Relaxed structures from a DFT study of gaseous SiCl2(OH)2; name: dichlorodihydroxysilane

They can include metastable forms and fragments. An ion may have rearranged or come apart. Learned potentials proposed many of the starting structures.

The neutral form of SiCl2(OH)2 (2 Cl, 2 H, 2 O and 1 Si atoms, singlet), relaxed in ωB97X-D3(BJ):
7
pbc="F F F"
Si 0.076 0.06 -0.041
Cl 2.059 -0.394 -0.18
Cl -0.146 1.923 -0.841
O -0.399 0.001 1.504
H 0.213 0.3 2.18
O -0.848 -1 -0.838
H -0.955 -0.889 -1.784

The cation of SiCl2(OH)2 (2 Cl, 2 H, 2 O and 1 Si atoms, charge +1, doublet), relaxed in ωB97X-D3(BJ):
7
pbc="F F F"
Si 0.115 -0.051 -0.063
Cl 0.189 -1.375 -1.672
Cl 1.406 -1.518 0.666
O -1.276 0.084 0.671
H -1.881 -0.611 0.948
O 0.877 1.292 -0.382
H 0.57 2.179 -0.167

The anion of SiCl2(OH)2 (2 Cl, 2 H, 2 O and 1 Si atoms, charge -1, doublet), relaxed in ωB97X-D3(BJ):
7
pbc="F F F"
Si -0.352 -0.485 0.083
Cl -1.574 -1.226 1.726
Cl 0.885 -0.062 -2.05
O 1.095 -0.414 0.915
H 1.792 -0.234 0.275
O -1.092 1.005 -0.074
H -0.754 1.416 -0.876
